Relaxed point defects in NdAlO3 (R-3c)

Each is one defect in a periodic cell, named by the atoms that it adds and removes. Nearby atoms may have rearranged, and its site needn't be the most stable one. Unless it was free, the lattice is the bulk crystal's, which may come from another functional.

One interstitial H atom (Al8HNd8O24), relaxed in r2SCAN with the lattice free:
41
Lattice="5.2539 3.0321 -4.2872 5.2889 -3.0524 4.3162 0.0003 -6.2938 -4.4511" pbc="T T T"
O 4.2 -4.15 -7.464
Al 2.738 -4.807 -6.536
O 6.366 -5.401 -5.696
O 2.652 -3.203 -5.488
Nd 5.294 -3.186 -5.469
O 3.712 -5.682 -5.298
O 8.986 -5.69 -5.287
O 6.399 -0.983 -5.267
Al 0.017 -6.277 -4.458
Al 5.229 -6.249 -4.497
Al 2.654 -1.625 -4.36
O 1.593 -6.903 -3.574
O 6.837 -6.928 -3.538
O 4.164 -2.274 -3.444
O 0.023 -4.708 -3.337
Nd 2.649 -4.697 -3.301
O 5.296 -4.729 -3.328
Nd 7.938 -4.677 -3.288
Nd 5.294 -0.059 -3.257
O 2.653 -0.036 -3.247
O 4.286 -7.202 -3.149
O 1.515 -2.491 -3.135
O 6.804 -2.507 -3.112
H 6.166 -7.338 -2.956
Al 2.679 -7.813 -2.285
Al 0.025 -3.152 -2.2
Al 5.288 -3.145 -2.21
O 6.366 -8.397 -1.46
O 3.787 -3.803 -1.28
O 9.048 -3.802 -1.282
O 2.669 -6.236 -1.176
Nd 5.254 -6.189 -1.077
O 0.022 -1.562 -1.112
Nd 2.649 -1.6 -1.111
O 5.295 -1.563 -1.09
Nd 7.939 -1.619 -1.125
O 6.413 -4.027 -0.962
Al 2.64 -4.662 -0.065
O 4.148 -5.335 0.885
Nd 5.254 -3.2 1.038
O 2.669 -3.091 1.049
